Relaxed surfaces of CaBiSn2 (Cmcm)

Miller indices refer to the conventional cell with roughly a = 4.6 Å, b = 22.8 Å, c = 4.4 Å. A slab's termination, or an adsorbate's site, needn't be the most stable one. Unless it was free, the lattice is the bulk crystal's, which may come from another functional.

A (131) slab (8 Bi, 8 Ca and 16 Sn atoms), relaxed in r2SCAN+rVV10 with the first 16 atoms held:
32
Lattice="6.3347 0 0 1.441 12.3608 0 0 0 24.9953" pbc="T T F"
Sn 0.958 1.69 10.433
Sn 4.126 1.922 10.529
Bi 7.198 10.668 10.74
Ca 4.031 11.267 10.989
Ca 2.494 7.373 11.083
Bi 5.662 7.972 11.332
Sn 0.958 4.357 11.543
Sn 4.126 4.589 11.639
Sn 4.221 0.474 13.356
Sn 1.053 0.705 13.452
Bi 4.126 9.452 13.663
Ca 7.293 10.051 13.912
Ca 5.757 6.156 14.006
Bi 2.59 6.755 14.255
Sn 4.221 3.141 14.466
Sn 1.053 3.373 14.562
Bi 3.969 11.677 7.564
Sn 3.845 2.766 7.694
Sn 0.835 3.101 7.844
Ca 5.721 0.072 7.99
Ca 5.437 8.696 8.221
Bi 2.283 9.235 8.295
Sn 4.002 5.493 8.731
Sn 0.735 5.817 8.862
Sn 2.718 11.607 16.133
Sn 5.786 11.93 16.264
Bi 1.17 8.188 16.7
Ca 4.351 8.728 16.775
Ca 2.625 4.99 17.006
Sn 1.176 1.962 17.152
Sn 4.501 2.297 17.301
Bi 5.819 5.746 17.431

A (010) slab (2 Bi, 2 Ca and 4 Sn atoms), relaxed in r2SCAN+rVV10 with the first 4 atoms held:
8
Lattice="4.4115 0 0 0 4.5461 0 0 0 24.0759" pbc="T T F"
Bi 3.309 2.273 10.421
Ca 1.103 0 11.07
Sn 1.103 2.273 13.426
Sn 3.309 0 13.677
Ca 3.309 0 7.811
Bi 1.103 2.273 7.937
Sn 1.103 2.273 16.386
Sn 3.309 0 16.587

A (041) slab (6 Bi, 6 Ca and 12 Sn atoms), relaxed in r2SCAN+rVV10 with the first 12 atoms held:
24
Lattice="4.5461 0 0 2.2731 14.4251 0 0 0 25.3147" pbc="T T F"
Bi 2.273 3.852 10.731
Sn 2.273 7.579 10.825
Sn 4.546 11.412 11
Bi 2.273 0.713 11.093
Ca 2.273 13.276 12.441
Sn 2.273 9.864 12.592
Sn 4.546 6.428 12.723
Ca 4.546 3.016 12.873
Bi 2.273 1.154 14.222
Sn 2.273 4.88 14.315
Sn 4.546 8.714 14.49
Bi 4.546 12.44 14.583
Bi 2.273 3.826 7.729
Sn 4.546 13.363 8.529
Sn 2.273 11.4 8.709
Ca 4.546 1.7 8.842
Ca 4.546 5.764 9.167
Sn 4.546 9.062 9.269
Sn 2.273 7.23 16.046
Ca 2.273 10.528 16.148
Ca 4.546 0.167 16.473
Sn 4.546 4.892 16.606
Sn 2.273 2.929 16.786
Bi 4.546 12.467 17.585

A (111) slab (8 Bi, 8 Ca and 16 Sn atoms), relaxed in r2SCAN+rVV10:
32
Lattice="6.3347 0 0 -1.6313 11.5214 0 0 0 26.4848" pbc="T T F"
Bi 2.49 10.536 7.507
Ca -0.658 9.755 7.64
Sn 3.977 6.982 8.326
Sn 0.91 7.002 8.571
Sn 0.937 4.103 8.913
Sn 4.027 4.113 8.988
Bi 2.472 0.928 9.198
Ca 5.619 1.314 9.553
Ca 2.546 9.251 10.517
Bi -0.606 9.913 10.824
Sn 4.298 6.64 11.283
Sn 1.051 6.309 11.51
Sn 0.853 3.398 11.842
Sn 4.153 3.728 11.995
Bi 5.686 0.261 12.661
Ca 2.545 0.814 12.708
Ca -0.533 8.533 13.777
Bi 2.66 9.085 13.824
Sn 4.194 5.618 14.49
Sn 1.159 5.948 14.643
Sn 0.96 3.037 14.974
Sn 4.048 2.706 15.202
Bi 0.987 10.955 15.661
Ca 5.8 0.095 15.968
Ca 2.727 8.033 16.931
Bi -0.46 8.419 17.287
Sn 4.319 5.234 17.497
Sn 1.075 5.243 17.571
Sn 1.102 2.345 17.914
Sn 4.369 2.365 18.159
Ca 1.038 11.113 18.845
Bi 4.225 10.332 18.978

A (021) slab (6 Bi, 6 Ca and 12 Sn atoms), relaxed in r2SCAN+rVV10:
24
Lattice="4.5461 0 0 2.2731 12.2351 0 0 0 26.2582" pbc="T T F"
Bi 2.273 8.96 7.452
Sn 2.273 2.164 7.906
Ca 4.546 11.162 8.324
Sn 2.273 4.821 8.801
Ca 4.546 7.197 9.129
Sn 4.546 0.958 9.552
Bi 2.273 9.728 10.337
Sn 4.546 3.72 10.448
Sn 2.273 0.532 11.699
Bi 2.273 6.836 11.657
Sn 2.273 3.195 12.738
Ca 4.546 9.514 12.725
Ca 4.546 5.412 13.534
Sn 2.273 11.731 13.52
Sn 4.546 2.159 14.56
Bi 2.273 8.09 14.601
Sn 4.546 11.206 15.811
Bi 2.273 5.199 15.921
Sn 2.273 1.733 16.706
Ca 4.546 7.73 17.129
Sn 2.273 10.106 17.457
Ca 4.546 3.764 17.934
Sn 4.546 0.527 18.352
Bi 2.273 5.967 18.807

A (151) slab (10 Bi, 10 Ca and 20 Sn atoms), relaxed in r2SCAN+rVV10 with the first 16 atoms held:
40
Lattice="6.3347 0 0 -1.8215 13.8882 0 0 0 27.9855" pbc="T T F"
Sn 4.221 0.811 12.528
Sn 1.053 1.017 12.671
Ca 5.757 3.855 12.713
Bi 2.59 4.389 13.083
Bi 4.126 7.149 13.071
Ca 0.958 7.683 13.441
Sn -0.673 10.521 13.483
Sn 2.494 10.727 13.626
Sn -0.673 12.895 15.129
Ca 2.685 2.051 15.314
Sn 2.494 13.101 15.272
Bi 5.852 2.584 15.684
Bi 1.053 5.345 15.673
Ca 4.221 5.878 16.042
Sn 2.59 8.717 16.084
Sn -0.578 8.923 16.228
Bi 3.951 10.489 7.455
Ca -0.851 7.589 7.663
Bi 2.322 7.904 7.694
Sn 4.19 0.12 8.432
Ca 0.849 11.022 8.369
Sn -0.966 13.771 8.354
Bi -0.564 5.059 9.742
Sn 1.055 2.335 9.925
Sn 3.997 2.515 10.051
Ca 2.582 5.613 10.141
Bi 0.73 8.402 10.33
Ca 3.888 9.488 10.706
Sn 2.415 12.334 10.931
Sn -0.814 12.471 11.07
Sn 2.453 11.247 17.683
Sn -0.528 11.377 17.807
Ca 5.921 0.274 17.956
Bi 4.456 3.408 18.388
Sn -0.35 6.912 18.55
Bi 2.776 0.873 18.562
Ca 1.306 3.971 18.555
Sn 2.749 7.144 18.698
Sn -0.502 9.423 20.012
Sn 2.675 9.646 20.124

A (101) slab (14 Bi, 14 Ca and 28 Sn atoms), relaxed in r2SCAN+rVV10:
56
Lattice="6.3347 0 0 0 22.8242 0 0 0 24.5178" pbc="T T F"
Bi 3.963 0.976 7.296
Bi 0.796 10.436 7.296
Ca 0.785 1.735 7.702
Ca 3.953 9.677 7.702
Sn 1.148 15.437 7.725
Sn 4.315 18.8 7.725
Sn 4.197 15.911 7.826
Sn 1.029 18.325 7.826
Bi 2.417 12.48 8.843
Bi 5.584 21.756 8.843
Ca 5.608 13.093 8.963
Ca 2.441 21.143 8.963
Sn 2.392 4.328 9.181
Sn 5.56 7.084 9.181
Sn 5.586 4.237 9.25
Sn 2.419 7.175 9.25
Ca 3.922 1.737 10.495
Ca 0.755 9.675 10.495
Sn 3.895 15.442 10.749
Sn 0.726 15.885 10.659
Sn 3.893 18.351 10.659
Sn 0.727 18.794 10.749
Bi 0.755 1.057 10.815
Bi 3.923 10.356 10.815
Sn 2.304 4.143 12.259
Sn 5.472 4.336 12.259
Sn 2.304 7.076 12.259
Sn 5.472 7.269 12.259
Bi 5.472 12.664 12.259
Ca 2.304 13.078 12.259
Ca 5.472 21.158 12.259
Bi 2.304 21.572 12.259
Bi 3.853 1.057 13.703
Bi 0.686 10.356 13.703
Sn 0.714 15.442 13.769
Sn 3.881 18.794 13.769
Sn 3.882 15.885 13.859
Sn 0.715 18.351 13.859
Ca 0.686 1.737 14.023
Ca 3.853 9.675 14.023
Sn 5.357 4.237 15.268
Sn 2.216 4.328 15.337
Sn 5.383 7.084 15.337
Sn 2.189 7.175 15.268
Ca 5.335 13.093 15.555
Ca 2.167 21.143 15.555
Bi 2.191 12.48 15.675
Bi 5.359 21.756 15.675
Sn 0.412 15.911 16.692
Sn 3.579 18.325 16.692
Ca 3.823 1.735 16.816
Ca 0.656 9.677 16.816
Sn 3.461 15.437 16.793
Sn 0.293 18.8 16.793
Bi 0.645 0.976 17.221
Bi 3.812 10.436 17.221
